Relaxed crystal structures

Sr2IrO4 (Pbam), relaxed in r2SCAN:
{"group": "Pbam", "cell": {"a": 6.018, "b": 9.818, "c": 3.339}, "sites": [["Ir", "2a", 0, 0, 0], ["Sr", "4h", 0.0776, 0.3205, 0.5], ["O", "4h", 0.1936, 0.0483, 0.5], ["O", "4g", 0.3719, 0.3108, 0]]}
